Relaxed structures: HfZr5GaSb2

In HfZr5GaSb2, a fraction x of the Ga atoms was replaced by Al. Every composition used one cell of 18 atoms with 2 of these sites, and the atoms and the lattice relaxed.

HfZr5GaSb2 (Amm2), relaxed in r2SCAN+D3(BJ)-ATM:
{"group": "Amm2", "cell": {"a": 3.907, "b": 13.149, "c": 7.58}, "sites": [["Ga", "2a", 0, 0, 0.0012], ["Hf", "2b", 0.5, 0, 0.2436], ["Sb", "4e", 0.5, 0.1659, 0.4996], ["Zr", "2a", 0, 0, 0.5967], ["Zr", "4d", 0, 0.2009, 0.2008], ["Zr", "4e", 0.5, 0.1224, 0.8789]]}

Hf2Zr10AlGaSb4 (Imm2), relaxed in PBEsol:
{"group": "Imm2", "cell": {"a": 7.769, "b": 13.092, "c": 7.548}, "sites": [["Al", "2a", 0, 0, 0.9999], ["Ga", "2b", 0, 0.5, 0.4996], ["Hf", "4c", 0.2473, 0.5, 0.2551], ["Sb", "8e", 0.2499, 0.1659, 0.5001], ["Zr", "2a", 0, 0, 0.4031], ["Zr", "2b", 0, 0.5, 0.9038], ["Zr", "4d", 0, 0.2005, 0.7995], ["Zr", "4d", 0, 0.2982, 0.2985], ["Zr", "8e", 0.2477, 0.3767, 0.6218]]}

Hf2Zr10AlGaSb4 (Imm2), relaxed in r2SCAN+D3(BJ)-ATM:
{"group": "Imm2", "cell": {"a": 7.873, "b": 13.135, "c": 7.574}, "sites": [["Al", "2a", 0, 0, 0.9994], ["Ga", "2b", 0, 0.5, 0.499], ["Hf", "4c", 0.2475, 0.5, 0.2568], ["Sb", "8e", 0.2499, 0.1658, 0.5004], ["Zr", "2a", 0, 0, 0.4026], ["Zr", "2b", 0, 0.5, 0.9038], ["Zr", "4d", 0, 0.2001, 0.7998], ["Zr", "4d", 0, 0.2984, 0.2985], ["Zr", "8e", 0.2478, 0.3777, 0.6209]]}

Hf2Zr10AlGaSb4 (Imm2), relaxed in HSE06:
{"group": "Imm2", "cell": {"a": 7.915, "b": 13.113, "c": 7.566}, "sites": [["Al", "2a", 0, 0, 0.9994], ["Ga", "2b", 0, 0.5, 0.4999], ["Hf", "4c", 0.2479, 0.5, 0.7421], ["Sb", "8e", 0.2499, 0.1659, 0.5001], ["Zr", "2a", 0, 0, 0.5975], ["Zr", "2b", 0, 0.5, 0.0965], ["Zr", "4d", 0, 0.2003, 0.2005], ["Zr", "4d", 0, 0.2982, 0.7016], ["Zr", "8e", 0.2481, 0.3781, 0.3795]]}

HfZr5AlSb2 (Amm2), relaxed in r2SCAN:
{"group": "Amm2", "cell": {"a": 3.988, "b": 13.16, "c": 7.591}, "sites": [["Al", "2a", 0, 0, 0.0005], ["Hf", "2b", 0.5, 0, 0.2422], ["Sb", "4e", 0.5, 0.1657, 0.4997], ["Zr", "2a", 0, 0, 0.5973], ["Zr", "4d", 0, 0.2005, 0.2007], ["Zr", "4e", 0.5, 0.122, 0.8796]]}

HfZr5AlSb2 (Amm2), relaxed in PBEsol:
{"group": "Amm2", "cell": {"a": 3.908, "b": 13.09, "c": 7.547}, "sites": [["Al", "2a", 0, 0, 0.9999], ["Hf", "2b", 0.5, 0, 0.245], ["Sb", "4e", 0.5, 0.1658, 0.5], ["Zr", "2a", 0, 0, 0.5965], ["Zr", "4d", 0, 0.2011, 0.2011], ["Zr", "4e", 0.5, 0.1234, 0.8783]]}

HfZr5AlSb2 (Amm2), relaxed in HSE06:
{"group": "Amm2", "cell": {"a": 3.994, "b": 13.092, "c": 7.553}, "sites": [["Al", "2a", 0, 0, 0.9994], ["Hf", "2b", 0.5, 0, 0.241], ["Sb", "4e", 0.5, 0.1659, 0.5001], ["Zr", "2a", 0, 0, 0.5975], ["Zr", "4d", 0, 0.2007, 0.2007], ["Zr", "4e", 0.5, 0.1215, 0.8802]]}
